Relaxed point defects in Ag2SnSe3 (Cc)

Each is one defect in a periodic cell, named by the atoms that it adds and removes. Nearby atoms may have rearranged, and its site needn't be the most stable one. Unless it was free, the lattice is the bulk crystal's, which may come from another functional.

Se in place of one Ag atom (Ag15Se25Sn8, charge +2, atomic moments summing to 0.7 μB), relaxed in r2SCAN+rVV10:
48
Lattice="-4.1188 6.5383 6.967 -4.1188 -6.5383 6.967 9.6028 6.5383 6.7682" pbc="T T T"
Se -0.38 0.613 4.661
Se 0.622 3.092 5.318
Se 2.999 3.107 5.544
Ag -4.113 -4.707 7.173
Ag -0.285 1.486 7.186
Sn 6.805 5.512 7.767
Sn -0.039 5.495 7.936
Sn -3.467 -0.954 8.027
Se -4.399 5.736 8.245
Se 2.467 5.663 8.203
Se -0.948 -0.799 8.291
Ag -3.422 3.226 8.27
Ag 3.518 3.232 8.334
Se 2.22 1.007 8.829
Se 5.616 7.569 8.859
Se -0.886 3.329 8.958
Se 6.024 3.437 8.966
Se -1.269 7.561 8.988
Se -4.221 -3.096 9.098
Se -4.717 1.085 9.056
Ag -4.534 4.646 10.496
Ag 2.454 4.921 10.661
Ag -0.663 -1.504 10.802
Sn 6.645 7.527 11.245
Sn 3.099 1.066 11.28
Sn -0.236 7.455 11.342
Sn -3.791 1.127 11.496
Ag -0.191 3.379 11.554
Ag 3.452 9.905 11.607
Ag 6.611 3.335 11.672
Se 2.244 7.483 11.685
Se -1.287 0.943 11.759
Se 1.919 -1.086 12.25
Se 5.32 5.564 12.317
Se 2.25 3.134 12.443
Se -1.542 5.498 12.398
Se 5.932 9.679 12.35
Se -5.152 -0.83 12.516
Se -4.588 3.262 12.599
Ag 2.137 8.218 14.138
Ag -1.274 1.665 14.212
Sn -0.625 5.466 14.833
Se 1.867 5.655 15.042
Ag 2.893 3.162 15.152
Ag -4.09 3.235 15.316
Se -1.574 3.436 15.986
Ag 1.849 4.865 17.464
Se 1.48 7.381 18.56

Se in place of one Sn atom (Ag16Se25Sn7, charge +1, atomic moments summing to 0.7 μB), loosely relaxed in r2SCAN+rVV10:
48
Lattice="-4.1188 6.5383 6.967 -4.1188 -6.5383 6.967 9.6028 6.5383 6.7682" pbc="T T T"
Ag -0.17 -1.5 3.752
Ag 0.375 3.345 4.804
Se -0.667 0.888 4.89
Se 2.831 2.989 5.618
Ag -4.003 -4.865 7.265
Ag -0.623 1.27 7.443
Sn 6.945 5.493 7.83
Sn 0.059 5.427 7.868
Se -3.17 -1.135 8.093
Se 2.562 5.62 8.146
Ag 3.626 3.174 8.233
Se -4.258 5.672 8.231
Ag -3.35 3.132 8.358
Se -0.916 -1.108 8.698
Se 5.744 7.607 8.785
Se 2.221 1.015 8.858
Se 6.133 3.344 8.887
Se -1.187 7.499 8.891
Se -4.667 1.007 8.967
Se -0.828 3.338 8.966
Se -4.105 -3.092 9.082
Ag 2.866 5.07 10.649
Ag -0.832 -1.449 11.293
Sn 3.103 1.05 11.297
Sn 6.406 7.503 11.313
Sn -0.32 7.567 11.333
Sn -3.847 1.118 11.423
Ag 6.485 3.404 11.645
Ag -0.159 3.477 11.57
Se 2.192 7.541 11.583
Ag 3.255 10.017 11.625
Se -1.322 1.07 11.729
Se 5.056 5.493 12.178
Se 2.282 3.194 12.349
Se -5.029 -0.995 12.421
Se 1.854 -0.975 12.374
Se -1.57 5.522 12.371
Se 5.698 9.68 12.393
Se -4.717 3.248 12.475
Ag 2.286 8.086 14.09
Ag -1.335 1.626 14.224
Sn -0.635 5.495 14.798
Ag -3.942 3.067 15.011
Ag 3.02 3.182 14.966
Se 1.872 5.616 15.092
Se -1.551 3.447 15.958
Ag 1.785 4.866 17.528
Se 1.481 7.407 18.55

Ag in place of one Se atom (Ag17Se23Sn8, charge +1), relaxed in r2SCAN+rVV10:
48
Lattice="-4.1188 6.5383 6.967 -4.1188 -6.5383 6.967 9.6028 6.5383 6.7682" pbc="T T T"
Ag 0.427 3.272 4.689
Se -0.533 0.707 5.14
Se 2.992 3.327 5.246
Ag -0.919 2.367 7.008
Ag -4.089 -4.87 7.134
Ag -0.197 -0.223 7.781
Sn 6.845 5.45 7.828
Ag 3.51 3.068 7.869
Sn 0.046 5.537 8.045
Ag -0.176 -3.025 8.186
Sn -2.808 -1.187 8.174
Se 2.54 5.533 8.343
Se -4.375 5.672 8.289
Ag -3.503 3.094 8.377
Se 2.148 0.946 8.794
Se 5.903 3.408 8.976
Se 5.71 7.539 8.95
Se -1.181 7.621 8.969
Se -4.11 -3.218 9.052
Se -4.45 0.747 9.079
Se -0.973 3.535 9.201
Ag -0.749 -1.329 10.347
Ag -4.441 4.716 10.609
Ag 2.472 4.944 10.848
Sn 3.042 0.999 11.305
Sn 6.531 7.398 11.424
Sn -0.253 7.661 11.377
Sn -3.733 0.962 11.533
Ag 3.272 9.939 11.476
Ag 6.561 3.254 11.623
Se 2.234 7.47 11.738
Se -1.221 0.838 11.784
Ag -0.224 3.317 11.846
Se 1.852 -1.072 12.337
Se -1.517 5.582 12.379
Se 5.71 9.578 12.426
Se -4.622 3.136 12.541
Se 2.272 3.07 12.524
Se -4.967 -1.089 12.569
Se 5.438 5.406 12.637
Ag 2.071 8.169 14.193
Ag -1.092 1.455 14.345
Sn -0.609 5.452 14.796
Se 1.879 5.584 15.122
Ag 2.977 3.143 15.201
Se -1.731 3.441 15.843
Ag 1.775 4.741 17.543
Se 1.43 7.321 18.467

Ag in place of one Se atom (Ag17Se23Sn8, charge -1), loosely relaxed in r2SCAN+rVV10:
48
Lattice="-4.1188 6.5383 6.967 -4.1188 -6.5383 6.967 9.6028 6.5383 6.7682" pbc="T T T"
Ag 2.058 1.258 1.959
Se -0.416 0.719 4.734
Ag 0.663 3.196 4.994
Se 3.143 3.281 5.676
Ag -0.408 1.602 7.119
Sn 6.984 5.504 7.853
Sn -3.294 -1.067 8.021
Sn -0.61 5.655 7.954
Se -0.81 -0.898 8.29
Se 1.999 5.756 8.268
Ag -3.367 3.055 8.412
Ag 3.307 3.459 8.411
Se -4.208 5.605 8.381
Se 2.303 1.019 8.792
Se -0.837 3.273 8.936
Se 5.926 3.489 8.939
Se 5.71 7.537 8.881
Se -4.05 -3.285 9.079
Se -4.65 0.888 9.093
Ag 2.206 4.961 10.694
Ag -0.84 -1.56 10.772
Ag -4.253 4.626 10.829
Sn -0.158 7.999 11.021
Sn 3.11 1.006 11.245
Sn 6.673 7.535 11.304
Ag 6.687 3.356 11.537
Sn -3.725 0.879 11.551
Ag -0.266 3.466 11.582
Ag 3.4 9.879 11.64
Se 2.283 7.499 11.72
Se -1.213 0.956 11.797
Se -4.988 -1.254 12.241
Se -1.38 5.746 12.219
Se 1.993 -1.064 12.367
Se 2.251 3.079 12.407
Se 5.366 5.52 12.37
Se 5.885 9.656 12.405
Se -4.631 2.944 12.738
Ag 5.445 1.801 13.79
Ag 2.237 8.256 14.148
Ag -1.441 1.585 14.293
Sn -0.551 5.527 14.643
Se 1.96 5.629 15.046
Ag 2.985 3.131 15.061
Ag -4.026 3.089 15.587
Se -1.43 3.513 15.922
Ag 2.018 4.804 17.469
Se 1.495 7.365 18.453

Ag in place of one Sn atom (Ag17Se24Sn7, charge -3), relaxed in r2SCAN+rVV10:
48
Lattice="-4.1188 6.5383 6.967 -4.1188 -6.5383 6.967 9.6028 6.5383 6.7682" pbc="T T T"
Ag -0.34 -1.577 3.902
Ag 0.476 3.393 4.438
Se -0.665 0.964 4.843
Ag -2.982 -3.067 5.069
Se 2.866 3.131 5.559
Ag -3.988 -4.843 7.289
Ag -0.993 1.392 7.376
Ag -2.996 -0.779 7.904
Sn 0.021 5.449 7.92
Sn 6.865 5.534 7.862
Se -0.47 -1.054 8.225
Se 2.522 5.687 8.203
Ag 3.518 3.182 8.275
Ag -3.361 3.213 8.403
Se -4.361 5.68 8.368
Se 5.646 7.641 8.766
Se -4.142 -2.935 8.877
Se -4.667 1.014 8.884
Se 2.201 1.024 8.978
Se -0.805 3.342 9.03
Se 6.021 3.429 8.962
Se -1.275 7.485 8.99
Ag -0.884 -1.77 10.6
Ag 2.972 4.932 10.654
Sn -3.865 1.059 11.266
Sn 6.431 7.539 11.279
Sn 3.182 1.079 11.375
Sn -0.351 7.59 11.429
Se -1.35 0.803 11.61
Se 2.142 7.405 11.692
Ag -0.308 3.253 11.798
Ag 3.135 9.88 11.781
Se 5.192 5.586 12.255
Se -4.967 -1.046 12.446
Se 1.861 -0.968 12.372
Se 2.236 3.165 12.415
Se -1.583 5.5 12.427
Se 5.668 9.708 12.372
Se -4.578 3.093 12.601
Ag -1.348 1.662 14.023
Ag 2.382 8.18 14.168
Sn -0.718 5.493 14.882
Se 1.795 5.65 15.076
Ag 2.997 3.219 15.157
Ag -3.887 2.953 15.284
Se -1.366 3.309 15.964
Ag 1.884 4.884 17.514
Se 1.562 7.441 18.573

Ag in place of one Sn atom (Ag17Se24Sn7, charge -2, atomic moments summing to 0.7 μB), relaxed in r2SCAN+rVV10:
48
Lattice="-4.1188 6.5383 6.967 -4.1188 -6.5383 6.967 9.6028 6.5383 6.7682" pbc="T T T"
Ag -0.331 -1.552 3.876
Ag 0.384 3.373 4.622
Se -0.669 0.945 4.896
Se 2.824 3.06 5.623
Ag -4 -4.888 7.314
Ag -1.006 1.317 7.454
Ag -3.295 -0.849 7.817
Sn 0.089 5.467 7.897
Sn 6.892 5.513 7.867
Se 2.59 5.689 8.151
Ag -3.23 3.206 8.288
Ag 3.506 3.155 8.293
Se -4.328 5.654 8.349
Se -0.832 -1.126 8.405
Se 5.734 7.675 8.745
Se 2.213 0.944 8.937
Se -4.672 1.126 8.894
Se -1.193 7.512 8.944
Se -4.04 -3.031 8.988
Se -0.725 3.358 9.015
Se 6.016 3.42 8.966
Ag 2.918 4.936 10.606
Ag -0.849 -1.701 10.855
Sn -3.836 1.089 11.26
Sn 6.426 7.551 11.265
Sn 3.13 1.047 11.362
Sn -0.366 7.575 11.411
Se -1.327 0.877 11.628
Ag 6.622 3.434 11.747
Se 2.124 7.4 11.682
Ag -0.311 3.32 11.785
Ag 3.112 9.869 11.784
Se 5.173 5.551 12.17
Se -4.983 -0.986 12.443
Se 1.84 -0.988 12.392
Se 2.233 3.169 12.374
Se 5.652 9.71 12.352
Se -1.59 5.511 12.464
Se -4.594 3.123 12.566
Ag -1.327 1.702 14.04
Ag 2.308 8.207 14.137
Sn -0.595 5.465 14.872
Ag 3.129 3.212 14.991
Se 1.908 5.646 15.09
Ag -3.85 3.055 15.191
Se -1.37 3.339 15.979
Ag 1.912 4.921 17.54
Se 1.512 7.445 18.576

Sn in place of one Se atom (Ag16Se23Sn9, charge -2), relaxed in r2SCAN+rVV10:
48
Lattice="-4.1188 6.5383 6.967 -4.1188 -6.5383 6.967 9.6028 6.5383 6.7682" pbc="T T T"
Se -0.648 0.83 4.762
Ag 0.505 3.263 4.893
Se 2.958 3.018 5.661
Ag -0.581 1.609 7.166
Sn 7.361 5.507 7.6
Sn -3.404 -0.985 8.024
Sn 0.183 5.625 7.95
Se 2.733 5.626 8.13
Ag 3.804 3.162 8.294
Ag -2.97 3.291 8.267
Se -0.919 -0.828 8.421
Se -3.373 6.027 8.491
Sn -1.433 7.847 8.675
Se 2.271 1.057 8.811
Se 5.689 7.406 8.834
Se -4.556 1.172 8.914
Se 6.282 3.49 8.936
Se -0.445 3.35 8.965
Se -4.376 -3.026 9.148
Ag 2.568 4.862 10.559
Ag -3.844 4.89 10.689
Ag -0.938 -1.696 10.86
Sn 6.455 7.565 11.248
Sn 2.868 0.91 11.322
Sn -0.403 7.505 11.308
Sn -3.872 1.016 11.414
Ag 6.284 3.228 11.605
Se 5.374 0.748 11.683
Ag -0.346 3.345 11.693
Se -1.39 0.907 11.786
Se 2.104 7.308 11.788
Ag 2.988 9.826 11.923
Se 1.566 -1.064 12.289
Se -4.82 3.2 12.294
Se -4.989 -1.094 12.374
Se 2.179 3.112 12.37
Se 5.259 5.525 12.383
Se -1.598 5.468 12.544
Se 5.571 9.622 12.464
Ag 5.301 1.861 13.984
Ag -1.482 1.688 14.238
Ag 2.163 8.147 14.222
Ag -3.888 3.397 14.739
Sn -0.642 5.443 14.94
Ag 2.764 3.04 15.032
Se 1.863 5.567 15.216
Se -1.634 3.406 16.075
Ag 1.995 4.806 17.657

Sn in place of one Ag atom (Ag15Se24Sn9, charge +3), relaxed in r2SCAN+rVV10:
48
Lattice="-4.1188 6.5383 6.967 -4.1188 -6.5383 6.967 9.6028 6.5383 6.7682" pbc="T T T"
Ag -0.249 -1.477 4.147
Ag 0.588 3.402 4.611
Se -0.58 1.024 4.897
Se 2.977 3.132 5.561
Ag -0.565 1.615 7.409
Sn -3.444 -5.37 7.707
Sn -3.291 -1.058 7.834
Sn 0.1 5.284 7.754
Sn 6.739 5.537 7.902
Ag -3.202 2.918 8.065
Se 2.562 5.631 8.076
Se -0.822 -0.947 8.254
Ag 3.489 3.156 8.323
Se -4.398 5.431 8.514
Se 6.068 3.294 8.82
Se -0.971 7.584 8.764
Se -4.288 -3.224 8.943
Se -4.652 0.871 8.939
Se 5.612 7.638 8.883
Se 2.247 0.973 9.028
Se -0.895 3.444 9.137
Ag 2.504 4.823 10.505
Ag -0.932 -1.683 10.701
Sn 6.526 7.703 11.317
Sn -3.705 1.023 11.353
Ag 6.691 3.596 11.367
Sn 3.059 1.064 11.488
Se 2.121 7.325 11.509
Sn -0.386 7.526 11.468
Se -1.215 0.891 11.625
Ag 3.034 9.809 11.759
Se 5.688 1.096 11.884
Ag -0.278 3.368 11.873
Se 5.268 5.606 12.25
Se -4.973 -1.078 12.31
Se 5.572 9.791 12.344
Se 1.839 -1.02 12.417
Se 2.259 3.238 12.45
Se -1.633 5.505 12.518
Se -4.688 3.014 12.571
Ag 2.237 8.121 13.938
Ag -1.314 1.674 14.061
Sn -0.606 5.482 14.936
Ag -3.756 3.242 15.108
Ag 2.763 3.294 15.094
Se 1.892 5.781 15.233
Se -1.354 3.322 15.991
Ag 2.014 5.174 17.711

Sn in place of one Ag atom (Ag15Se24Sn9, charge +1), relaxed in r2SCAN+rVV10:
48
Lattice="-4.1188 6.5383 6.967 -4.1188 -6.5383 6.967 9.6028 6.5383 6.7682" pbc="T T T"
Ag -0.224 -1.598 3.76
Ag 0.451 3.367 4.749
Se -0.561 0.894 4.808
Se 2.95 3.137 5.571
Sn -3.106 -5.068 7.137
Ag -0.602 1.703 7.24
Sn 6.867 5.582 7.805
Sn -3.419 -1.071 7.991
Sn 0.111 5.464 7.955
Se 2.597 5.685 8.186
Se -0.927 -0.877 8.254
Ag -3.28 3.113 8.294
Ag 3.515 3.172 8.287
Se -4.331 5.681 8.257
Se 2.125 1.018 8.864
Se 6.05 3.459 8.889
Se 5.596 7.571 8.889
Se -4.288 -3.254 8.976
Se -4.686 0.973 9.012
Se -0.823 3.423 9.094
Se -1.016 7.545 9.088
Ag 2.549 4.847 10.602
Ag -0.948 -1.707 10.68
Sn 2.928 1.06 11.325
Sn 6.542 7.593 11.314
Se 5.441 0.893 11.407
Sn -3.751 1.025 11.437
Ag 6.621 3.393 11.5
Sn -0.203 7.568 11.546
Se -1.261 0.866 11.687
Se 2.291 7.37 11.714
Ag 3.179 9.908 11.736
Ag -0.305 3.364 11.83
Se 5.291 5.518 12.323
Se 1.782 -1.028 12.369
Se 5.699 9.704 12.409
Se -5.01 -1.01 12.502
Se -4.607 3.154 12.512
Se 2.22 3.172 12.47
Se -1.588 5.561 12.46
Ag -1.284 1.705 14.105
Ag 2.345 8.225 14.119
Sn -0.674 5.499 14.887
Se 1.829 5.689 15.083
Ag -3.974 3.244 15.244
Ag 2.761 3.215 15.21
Se -1.477 3.383 15.989
Ag 1.76 4.843 17.504

Sn in place of one Ag atom (Ag15Se24Sn9, charge +2, atomic moments summing to 0.7 μB), loosely relaxed in r2SCAN+rVV10:
48
Lattice="-4.1188 6.5383 6.967 -4.1188 -6.5383 6.967 9.6028 6.5383 6.7682" pbc="T T T"
Ag -0.309 -1.506 4.045
Ag 0.564 3.384 4.568
Se -0.568 0.988 4.932
Se 2.969 3.107 5.574
Sn -3.21 -5.257 7.374
Ag -0.615 1.594 7.439
Sn -3.353 -1.094 7.923
Sn 0.153 5.372 7.859
Sn 6.855 5.567 7.866
Ag -3.223 3.032 8.133
Se 2.632 5.653 8.105
Se -0.869 -0.97 8.284
Ag 3.509 3.142 8.315
Se -4.327 5.586 8.447
Se 6.068 3.383 8.843
Se -4.295 -3.286 8.924
Se 2.171 0.98 8.912
Se 5.631 7.6 8.895
Se -4.649 0.93 8.956
Se -0.892 7.562 8.953
Se -0.859 3.459 9.136
Ag 2.576 4.819 10.517
Ag -0.976 -1.685 10.734
Sn 6.544 7.671 11.329
Sn -3.77 1.003 11.398
Sn 2.928 1.055 11.382
Ag 6.616 3.513 11.419
Sn -0.267 7.529 11.508
Se 5.486 0.992 11.583
Se 2.23 7.318 11.641
Se -1.276 0.891 11.654
Ag 3.068 9.845 11.801
Ag -0.352 3.378 11.861
Se 5.277 5.584 12.3
Se -4.993 -1.084 12.416
Se 1.792 -1.023 12.42
Se 2.187 3.209 12.425
Se 5.613 9.772 12.365
Se -1.622 5.55 12.513
Se -4.719 3.045 12.581
Ag 2.366 8.172 14.045
Ag -1.307 1.706 14.077
Sn -0.612 5.484 14.918
Ag -3.777 3.225 15.13
Ag 2.768 3.227 15.067
Se 1.895 5.727 15.154
Se -1.356 3.347 16.012
Ag 1.95 5.049 17.622
